Relaxed structures from a DFT study of one added water molecule (whole or as two hydroxyls) in amorphous Ga-Zn oxide (Ga:Zn = 5:1)

They can include metastable forms and reference structures, such as a clean host or a free molecule. Learned potentials proposed many of the starting structures, and made any amorphous part.

A periodic cell (Ga60H2O103Zn12), relaxed in r2SCAN:
177
Lattice="12.7669 0 0 0 12.7669 0 0 0 12.7669" pbc="T T T"
O 5.537 11.567 0.121
O 7.78 0.452 0.171
O 11.018 3.857 0.235
Ga 3.686 7.043 0.16
O 12.268 12.193 0.249
O 2.832 0.067 0.26
O 0.796 5.221 0.258
O 11.968 9.193 0.305
O 0.642 2.203 0.424
Ga 5.873 9.799 0.368
Ga 11.839 1.185 0.512
Ga 1.196 8.949 0.552
Ga 7.287 2.178 0.742
Ga 1.3 11.773 0.655
Zn 10.956 10.867 0.831
O 10.608 6.502 0.919
O 5.843 4.059 1.012
O 4.617 8.568 0.974
O 7.585 9.711 1.127
O 2.887 3.211 1.163
O 8.108 5.986 1.345
Zn 8.275 11.718 1.347
Zn 4.552 12.663 1.425
O 3.024 6.176 1.65
Ga 11.463 7.995 1.749
O 0.558 7.671 1.838
O 1.72 10.289 1.827
O 5.861 1.53 1.887
Ga 1.832 1.838 1.927
Ga 4.573 2.928 1.889
Ga 11.238 3.606 2.027
Ga 1.103 5.899 2.009
O 1.09 0.138 2.191
O 11.227 1.766 2.221
Ga 6.649 5.253 2.218
O 10.119 9.316 2.241
O 8.293 2.134 2.397
O 3.556 1.257 2.635
Ga 9.649 6.142 2.616
O 10.107 11.917 2.602
O 12.723 4.393 2.691
Ga 8.152 8.853 2.703
Ga 4.856 8.194 2.785
O 5.368 6.431 2.89
O 9.893 4.369 3.019
O 4.418 11.342 2.974
O 7.269 12.06 3.031
Ga 7.063 1.08 3.329
Ga 2.79 10.503 3.311
Ga 3.671 5.605 3.364
O 11.232 7.008 3.355
O 6.311 9.128 3.361
O 4.324 3.861 3.508
Ga 10.402 0.726 3.553
H 3.627 1.234 3.597
O 8.475 7.221 3.595
O 7.033 4.198 3.709
Ga 6.034 10.908 3.741
O 1.367 2.176 3.775
O 1.782 5.527 3.755
O 3.412 8.796 3.778
Ga 10.245 10.485 3.827
Ga 8.681 3.304 3.94
Ga 0.903 0.342 3.976
Ga 0.652 3.814 4.34
O 8.648 9.624 4.445
O 11.953 0.366 4.599
O 1.897 11.652 4.6
O 9.123 1.509 4.687
O 11.735 9.756 4.711
O 6.177 1.677 4.841
Ga 5.574 3.509 4.826
Ga 11.815 7.886 4.824
O 3.745 6.31 5.15
O 11.872 3.114 5.29
Ga 8.702 7.932 5.397
O 6.528 11.077 5.513
O 10.011 11.533 5.463
Ga 1.912 6.165 5.637
O 9.027 4.039 5.657
O 0.508 7.351 5.707
Zn 3.737 8.374 5.692
O 1.528 4.357 5.959
O 10.409 7.447 6.001
O 4.072 2.484 6.128
Ga 8.376 10.925 6.126
Ga 12.083 1.386 6.188
O 3.735 10.301 6.154
O 7.44 7.007 6.331
Ga 11.661 10.877 6.329
O 6.044 4.374 6.35
Ga 2.131 11.135 6.398
Ga 10.595 3.712 6.465
Zn 7.832 5.139 6.634
Zn 5.128 6.003 6.554
Zn 8.601 1.302 6.726
Ga 5.516 1.471 6.656
O 1.111 1.604 6.709
Ga 2.41 2.932 6.791
O 0.703 10.054 6.814
Ga 5.276 10.964 6.833
O 5.041 7.917 7.067
O 8.396 9.278 7.068
O 2.49 7.521 7.165
O 12.192 12.493 7.171
O 10.531 1.946 7.305
O 8.13 12.258 7.424
O 5.029 12.669 7.49
O 6.963 2.045 7.601
Ga 6.763 8.333 7.604
Ga 0.88 8.369 7.602
O 10.967 4.963 7.711
Ga 10.953 6.802 7.652
O 2.444 12.322 7.752
O 10.88 10.245 7.881
O 6.056 10.089 8.24
Ga 0.859 0.301 8.293
O 4.614 5.685 8.446
O 12.463 7.305 8.412
O 2.527 3.506 8.521
Zn 6.517 3.621 8.631
O 8.018 4.809 8.564
Ga 3.692 7.298 8.597
Ga 9.539 9.275 8.752
O 9.657 7.389 8.868
Ga 3.921 12.478 9.02
Ga 7.498 11.82 9.099
Ga 10.936 1.509 9.183
O 7 7.539 9.241
O 0.012 1.638 9.261
Ga 11.535 11.146 9.416
O 1.462 8.789 9.495
Zn 11.017 4.502 9.55
Ga 3.547 4.668 9.563
Ga 8.322 6.261 9.587
O 0.525 11.621 9.581
Zn 1.068 3.189 9.721
O 8.369 10.306 9.73
O 2.486 6.21 9.779
O 3.475 10.844 9.803
O 4.458 8.287 9.945
O 10.504 12.618 9.858
O 3.287 1.032 10.027
O 10.033 2.871 9.952
Ga 5.166 10.019 9.953
O 5.759 11.878 10.036
O 5.219 3.707 10.158
O 10.922 9.654 10.271
Ga 1.75 10.415 10.282
O 7.88 0.314 10.422
O 12.616 4.339 10.618
Ga 1.252 7.267 10.573
Ga 5.941 7.4 10.793
Ga 4.206 2.29 10.917
O 2.751 3.536 11.128
O 9.988 5.297 11.193
O 7.453 6.14 11.289
O 12.328 7.025 11.318
O 6.311 9.232 11.409
Ga 9.368 0.044 11.479
Ga 11.161 8.419 11.532
Ga 6.37 0.049 11.65
Zn 8.413 9.716 11.61
Ga 9.718 3.221 11.763
Zn 6.262 4.555 11.845
O 4.927 6.249 11.865
O 9.382 8.07 11.872
H 3.052 0.077 12.082
O 5.404 1.578 12.064
Ga 11.891 5.306 12.085
O 1.479 10.416 12.084
O 10.342 1.428 12.224
O 7.943 3.346 12.248
O 2.168 7.794 12.196
Ga 8.991 6.351 12.474
O 9.416 11.22 12.45
Ga 1.659 3.678 12.597

A periodic cell (Ga60H2O103Zn12), relaxed in HSE06:
177
Lattice="12.7669 0 0 0 12.7669 0 0 0 12.7669" pbc="T T T"
O 5.554 11.567 0.122
O 7.784 0.45 0.165
O 11.038 3.845 0.245
Ga 3.701 7.057 0.174
O 2.836 0.049 0.254
O 0.801 5.205 0.266
O 11.968 9.181 0.304
O 12.272 12.195 0.284
O 0.652 2.192 0.435
Ga 5.888 9.8 0.365
Ga 11.842 1.188 0.52
Ga 1.19 8.949 0.559
Ga 7.317 2.166 0.746
Ga 1.302 11.767 0.659
Zn 10.957 10.859 0.833
O 10.601 6.508 0.93
O 5.831 4.092 1.007
O 4.635 8.576 0.982
O 7.594 9.713 1.125
O 2.893 3.2 1.158
O 8.107 5.988 1.338
Zn 8.276 11.722 1.352
Zn 4.552 12.662 1.419
O 3.03 6.184 1.651
O 0.553 7.663 1.833
Ga 11.461 7.992 1.752
O 1.726 10.284 1.827
O 5.867 1.556 1.865
Ga 1.847 1.832 1.933
Ga 4.582 2.947 1.875
Ga 11.244 3.607 2.035
Ga 1.109 5.898 2.007
O 1.124 0.13 2.198
O 11.225 1.768 2.224
Ga 6.65 5.264 2.215
O 10.131 9.327 2.248
O 8.296 2.121 2.409
O 3.576 1.271 2.634
Ga 9.649 6.144 2.61
O 10.095 11.92 2.623
O 12.719 4.395 2.705
Ga 8.162 8.864 2.701
Ga 4.869 8.203 2.79
O 5.37 6.441 2.895
O 9.889 4.37 3.009
O 4.415 11.352 2.981
O 7.246 12.076 3.025
Ga 7.041 1.091 3.318
O 6.32 9.146 3.347
Ga 2.793 10.507 3.311
Ga 3.673 5.613 3.361
O 11.224 7.02 3.36
O 4.337 3.875 3.495
Ga 10.399 0.731 3.556
H 3.638 1.24 3.591
O 8.479 7.23 3.58
O 7.043 4.191 3.69
O 1.789 5.519 3.742
Ga 6.031 10.915 3.74
O 1.367 2.165 3.773
O 3.43 8.81 3.778
Ga 10.245 10.488 3.839
Ga 8.69 3.305 3.942
Ga 0.9 0.334 3.974
Ga 0.651 3.799 4.339
O 8.651 9.619 4.445
O 11.954 0.377 4.596
O 1.89 11.644 4.601
O 9.138 1.524 4.694
O 11.726 9.754 4.727
O 6.166 1.684 4.832
Ga 5.586 3.514 4.803
Ga 11.814 7.886 4.829
O 3.725 6.32 5.143
O 11.878 3.115 5.306
Ga 8.703 7.928 5.384
O 6.526 11.075 5.509
O 10.004 11.522 5.476
Ga 1.9 6.158 5.617
O 9.038 4.05 5.652
O 0.512 7.349 5.696
Zn 3.725 8.379 5.702
O 1.532 4.353 5.943
O 10.404 7.448 5.997
O 4.06 2.485 6.131
Ga 8.37 10.921 6.135
Ga 12.084 1.387 6.19
O 3.733 10.308 6.158
O 6.034 4.385 6.317
O 7.453 7.013 6.33
Ga 11.653 10.869 6.342
Ga 2.124 11.127 6.396
Ga 10.595 3.709 6.469
Ga 5.5 1.48 6.648
Zn 7.816 5.133 6.622
Zn 5.096 5.993 6.55
Zn 8.6 1.296 6.73
O 1.106 1.605 6.719
Ga 2.402 2.931 6.792
O 0.701 10.047 6.818
Ga 5.274 10.974 6.827
O 5.041 7.909 7.058
O 8.389 9.28 7.071
O 2.486 7.526 7.174
O 12.194 12.489 7.158
O 10.535 1.946 7.313
O 8.115 12.254 7.428
O 5.011 12.675 7.477
O 6.95 2.049 7.586
Ga 10.938 6.798 7.645
Ga 6.755 8.333 7.591
Ga 0.88 8.368 7.612
O 10.959 4.963 7.714
O 2.428 12.308 7.754
O 10.869 10.255 7.894
O 6.043 10.088 8.228
Ga 0.846 0.285 8.29
O 4.595 5.681 8.438
O 12.436 7.329 8.394
O 2.514 3.516 8.516
O 8.005 4.813 8.557
Ga 3.692 7.296 8.596
Zn 6.534 3.599 8.659
Ga 9.534 9.27 8.748
O 9.641 7.384 8.861
Ga 3.91 12.474 9.009
Ga 7.499 11.81 9.105
Ga 10.938 1.506 9.19
O 6.978 7.544 9.231
O 0.01 1.621 9.262
Ga 11.524 11.138 9.434
O 1.453 8.786 9.511
Zn 11.011 4.501 9.557
Ga 3.537 4.666 9.556
Ga 8.291 6.274 9.562
O 0.513 11.606 9.581
Zn 1.07 3.167 9.726
O 8.366 10.296 9.727
O 2.495 6.213 9.796
O 3.471 10.851 9.812
O 4.457 8.293 9.933
Ga 5.162 10.023 9.942
O 10.507 12.62 9.868
O 3.297 1.038 10.005
O 10.039 2.865 9.965
O 5.762 11.873 10.028
O 5.21 3.712 10.16
O 10.917 9.641 10.275
Ga 1.747 10.414 10.286
O 7.881 0.296 10.428
O 12.615 4.323 10.616
Ga 1.276 7.274 10.598
Ga 5.937 7.416 10.791
Ga 4.204 2.289 10.907
O 2.743 3.522 11.127
O 10.011 5.283 11.222
O 7.465 6.143 11.273
O 12.345 7.016 11.322
O 6.304 9.236 11.405
Ga 9.368 0.047 11.486
Ga 11.171 8.403 11.529
Ga 6.369 0.047 11.644
Zn 8.436 9.712 11.607
Ga 9.732 3.224 11.774
Zn 6.266 4.57 11.854
O 4.942 6.278 11.875
O 9.395 8.061 11.871
O 5.402 1.571 12.041
H 3.053 0.063 12.081
Ga 11.905 5.289 12.078
O 1.468 10.414 12.086
O 10.349 1.425 12.229
O 2.18 7.802 12.214
O 7.958 3.345 12.266
Ga 8.997 6.347 12.47
O 9.423 11.225 12.452
Ga 1.664 3.666 12.602

A periodic cell (Ga60H2O103Zn12), relaxed in r2SCAN:
177
Lattice="12.7669 0 0 0 12.7669 0 0 0 12.7669" pbc="T T T"
O 5.458 11.537 0.076
O 10.994 3.906 0.197
O 0.802 5.234 0.231
Ga 3.694 7.06 0.153
O 7.608 0.515 0.307
O 11.978 9.228 0.296
O 12.29 12.227 0.264
O 0.559 2.233 0.381
Ga 5.906 9.803 0.365
Ga 11.778 1.193 0.503
Ga 1.198 8.987 0.533
O 2.716 0.344 0.562
Ga 7.183 2.296 0.612
Ga 1.349 11.82 0.701
Zn 10.977 10.904 0.844
O 10.587 6.535 0.925
O 5.915 3.966 1.029
O 4.641 8.576 0.962
O 7.611 9.777 1.129
O 2.844 3.126 1.229
O 8.094 6.013 1.329
Zn 4.385 12.566 1.308
Zn 8.31 11.831 1.404
O 3.035 6.132 1.614
Ga 1.776 1.627 1.727
Ga 11.465 8.019 1.742
O 0.556 7.689 1.819
O 1.759 10.266 1.799
Ga 4.518 3.064 1.896
Ga 11.228 3.645 1.997
Ga 1.094 5.922 1.986
O 5.142 1.379 2.248
O 11.143 1.808 2.179
Ga 6.679 5.273 2.236
O 10.143 9.358 2.235
O 0.992 0.051 2.353
O 7.876 2.224 2.388
Ga 9.64 6.158 2.621
O 10.118 11.959 2.617
O 12.688 4.466 2.67
Ga 8.169 8.913 2.697
Ga 4.875 8.201 2.767
O 5.362 6.435 2.853
O 9.819 4.353 2.954
O 7.147 12.115 3.01
O 4.292 11.42 3.085
Ga 6.707 1.094 3.249
O 6.301 9.176 3.335
Ga 3.659 5.654 3.379
O 11.224 7.029 3.352
Ga 2.695 10.413 3.358
O 4.321 3.908 3.547
Ga 10.551 0.731 3.603
O 1.488 2.235 3.595
O 8.477 7.272 3.58
O 1.782 5.576 3.737
Ga 5.967 10.932 3.749
O 7.043 4.327 3.781
O 3.425 8.742 3.774
Ga 10.276 10.514 3.826
Ga 8.63 3.275 3.916
H 3.79 0.074 4.092
Ga 1.192 0.393 4.128
Ga 0.733 3.809 4.247
O 8.661 9.674 4.437
O 12.117 0.428 4.611
O 9.248 1.589 4.629
O 1.64 11.334 4.619
O 3.202 0.527 4.734
O 11.736 9.76 4.725
Ga 11.829 7.895 4.823
O 6.26 1.774 4.923
Ga 5.61 3.59 4.856
H 3.57 1.396 5.047
O 3.757 6.317 5.177
O 11.949 3.157 5.251
Ga 8.717 7.978 5.392
O 10.051 11.592 5.446
O 6.539 11.1 5.502
O 9.025 4.045 5.639
Ga 1.913 6.179 5.645
O 0.516 7.365 5.723
Zn 3.761 8.373 5.708
O 1.57 4.364 5.908
O 10.418 7.477 5.998
O 3.772 10.302 6.142
Ga 8.4 10.986 6.11
Ga 12.135 1.431 6.177
O 4.093 2.532 6.167
O 7.464 7.046 6.332
Ga 11.711 10.907 6.313
Ga 10.636 3.758 6.378
O 6.064 4.406 6.411
Ga 2.142 11.087 6.396
Zn 7.873 5.175 6.643
Zn 5.142 6.029 6.603
Zn 8.634 1.375 6.664
Ga 5.572 1.537 6.719
O 1.182 1.62 6.666
Ga 2.419 3.001 6.837
Ga 5.295 10.999 6.83
O 0.697 10.057 6.907
O 5.062 7.94 7.092
O 8.409 9.335 7.057
O 2.507 7.537 7.195
O 12.218 12.525 7.188
O 10.579 1.996 7.262
O 8.155 12.326 7.409
O 5.079 12.704 7.484
Ga 10.977 6.842 7.647
Ga 6.787 8.374 7.606
O 7.02 2.093 7.66
O 10.961 5.002 7.656
Ga 0.897 8.377 7.651
O 2.476 12.303 7.728
O 10.892 10.277 7.855
O 6.075 10.132 8.246
Ga 0.913 0.317 8.271
O 12.494 7.283 8.442
O 2.501 3.644 8.53
O 4.661 5.728 8.508
O 8.046 4.868 8.581
Ga 3.714 7.332 8.629
Zn 6.549 3.68 8.669
Ga 9.546 9.336 8.74
O 9.691 7.454 8.861
Ga 3.951 12.517 9
Ga 10.991 1.552 9.116
Ga 7.516 11.898 9.094
O 0.066 1.678 9.212
O 7.045 7.595 9.243
Ga 11.599 11.169 9.359
Zn 11.018 4.537 9.491
O 1.473 8.83 9.532
Ga 3.58 4.704 9.611
Ga 8.377 6.318 9.602
O 0.569 11.669 9.588
Zn 1.089 3.224 9.745
O 8.403 10.388 9.73
O 3.413 1.225 9.808
O 2.526 6.251 9.829
O 3.51 10.897 9.805
O 10.562 12.655 9.8
O 10.073 2.889 9.916
O 4.485 8.336 9.966
Ga 5.197 10.071 9.962
O 5.79 11.937 10.046
O 5.236 3.739 10.207
O 10.946 9.721 10.267
Ga 1.79 10.469 10.304
O 7.908 0.336 10.486
O 12.605 4.384 10.571
Ga 1.263 7.297 10.587
Ga 5.973 7.446 10.787
Ga 4.222 2.296 10.979
O 9.985 5.36 11.139
O 2.764 3.541 11.179
O 7.475 6.21 11.292
O 12.339 7.063 11.332
Ga 9.475 0.026 11.376
O 6.358 9.27 11.404
Ga 11.18 8.47 11.514
Zn 8.441 9.778 11.613
Ga 6.373 0.051 11.694
Ga 9.725 3.253 11.71
Zn 6.287 4.631 11.78
O 4.961 6.277 11.874
O 9.403 8.125 11.865
Ga 11.9 5.327 12.04
O 5.465 1.647 12.144
O 1.522 10.483 12.1
O 10.287 1.448 12.213
O 7.947 3.422 12.154
O 2.182 7.825 12.203
Ga 9.013 6.4 12.471
O 9.415 11.304 12.475
Ga 1.656 3.676 12.638

A periodic cell (Ga60H2O103Zn12), relaxed in HSE06:
177
Lattice="12.7669 0 0 0 12.7669 0 0 0 12.7669" pbc="T T T"
O 5.475 11.54 0.084
O 11.016 3.898 0.204
O 0.811 5.218 0.238
Ga 3.712 7.075 0.17
O 7.616 0.52 0.296
O 11.981 9.22 0.298
O 12.293 12.23 0.278
O 0.57 2.224 0.379
Ga 5.919 9.806 0.363
Ga 11.784 1.196 0.503
Ga 1.197 8.989 0.543
O 2.717 0.332 0.578
Ga 7.194 2.296 0.606
Ga 1.349 11.817 0.705
Zn 10.979 10.902 0.845
O 10.579 6.546 0.938
O 5.919 3.971 1.024
O 4.659 8.584 0.973
O 7.62 9.778 1.126
O 2.853 3.112 1.227
O 8.094 6.008 1.315
Zn 4.392 12.563 1.315
Zn 8.31 11.839 1.407
O 3.041 6.14 1.616
Ga 1.777 1.619 1.727
Ga 11.464 8.02 1.747
O 0.553 7.683 1.815
O 1.77 10.265 1.801
Ga 4.527 3.067 1.886
Ga 11.233 3.648 2.001
Ga 1.097 5.922 1.984
O 5.156 1.389 2.231
O 11.147 1.812 2.176
Ga 6.683 5.277 2.227
O 10.154 9.37 2.244
O 0.994 0.047 2.353
O 7.874 2.227 2.382
Ga 9.641 6.162 2.612
O 10.114 11.962 2.635
O 12.684 4.47 2.681
Ga 8.183 8.924 2.694
O 5.365 6.438 2.849
Ga 4.891 8.206 2.775
O 9.822 4.359 2.946
O 7.14 12.125 3.01
O 4.295 11.432 3.104
Ga 6.707 1.103 3.242
O 6.311 9.192 3.322
Ga 3.662 5.656 3.374
O 11.219 7.044 3.357
Ga 2.703 10.417 3.361
O 4.336 3.918 3.531
Ga 10.553 0.739 3.597
O 1.474 2.228 3.587
O 8.48 7.28 3.561
O 1.788 5.563 3.724
O 7.054 4.324 3.763
O 3.447 8.757 3.776
Ga 10.276 10.519 3.84
Ga 5.972 10.939 3.751
Ga 8.641 3.28 3.909
H 3.776 0.058 4.107
Ga 1.18 0.387 4.121
Ga 0.728 3.798 4.245
O 8.666 9.667 4.437
O 12.112 0.442 4.609
O 9.252 1.596 4.62
O 1.645 11.334 4.62
O 3.182 0.535 4.72
O 11.728 9.761 4.742
Ga 5.625 3.589 4.828
Ga 11.83 7.899 4.828
O 6.244 1.776 4.912
H 3.558 1.388 5.053
O 3.735 6.327 5.167
O 11.95 3.16 5.267
Ga 8.719 7.972 5.376
O 6.538 11.095 5.504
O 10.041 11.578 5.463
O 9.031 4.048 5.633
Ga 1.899 6.171 5.62
O 0.523 7.364 5.708
Zn 3.747 8.38 5.719
O 1.573 4.359 5.893
O 10.414 7.48 5.992
Ga 8.394 10.981 6.123
Ga 12.133 1.433 6.179
O 4.072 2.518 6.165
O 3.766 10.309 6.154
O 7.477 7.052 6.327
Ga 11.7 10.899 6.33
Ga 10.632 3.756 6.383
O 6.046 4.412 6.377
Ga 2.134 11.083 6.398
Zn 7.851 5.167 6.623
Zn 5.106 6.018 6.596
Zn 8.632 1.368 6.672
Ga 5.553 1.542 6.71
O 1.168 1.625 6.684
Ga 2.408 2.998 6.837
Ga 5.292 11.007 6.827
O 0.694 10.052 6.91
O 5.062 7.93 7.08
O 8.402 9.336 7.062
O 2.504 7.546 7.206
O 12.215 12.522 7.175
O 10.579 1.995 7.269
O 8.14 12.321 7.417
O 5.062 12.708 7.476
O 7.003 2.096 7.643
Ga 10.962 6.84 7.638
Ga 6.779 8.374 7.59
O 10.953 5.003 7.656
Ga 0.899 8.379 7.665
O 2.459 12.296 7.734
O 10.883 10.287 7.874
O 6.061 10.129 8.237
Ga 0.894 0.301 8.27
O 12.468 7.307 8.423
O 2.493 3.642 8.527
O 4.637 5.722 8.495
O 8.033 4.872 8.569
Ga 3.714 7.33 8.628
Zn 6.565 3.658 8.691
Ga 9.541 9.331 8.738
O 9.675 7.449 8.854
Ga 3.94 12.516 8.993
Ga 10.99 1.549 9.124
Ga 7.517 11.886 9.103
O 0.06 1.659 9.22
O 7.019 7.599 9.231
Ga 11.584 11.162 9.385
Zn 11.017 4.538 9.495
O 1.465 8.828 9.55
Ga 3.569 4.701 9.601
Ga 8.342 6.332 9.569
O 0.556 11.653 9.588
O 8.4 10.377 9.73
O 3.437 1.225 9.807
Zn 1.092 3.198 9.751
O 2.536 6.253 9.845
O 3.507 10.905 9.813
O 10.56 12.657 9.814
O 10.08 2.887 9.925
O 4.485 8.34 9.957
Ga 5.193 10.073 9.953
O 5.795 11.928 10.044
O 5.233 3.751 10.209
O 10.94 9.707 10.275
Ga 1.788 10.47 10.31
O 7.907 0.324 10.488
O 12.611 4.371 10.565
Ga 1.29 7.304 10.616
Ga 5.972 7.462 10.79
Ga 4.232 2.302 10.973
O 2.765 3.531 11.18
O 10.014 5.345 11.169
O 7.49 6.215 11.271
O 12.359 7.056 11.337
Ga 9.468 0.037 11.389
O 6.351 9.274 11.402
Ga 11.192 8.453 11.515
Zn 8.463 9.775 11.615
Ga 6.373 0.052 11.692
Ga 9.739 3.262 11.718
Zn 6.297 4.644 11.784
O 4.982 6.304 11.891
O 9.416 8.117 11.866
Ga 11.918 5.31 12.03
O 5.478 1.652 12.129
O 1.517 10.483 12.105
O 10.296 1.453 12.214
O 7.961 3.423 12.158
O 2.197 7.834 12.223
Ga 9.023 6.395 12.463
O 9.421 11.312 12.476
Ga 1.668 3.666 12.643
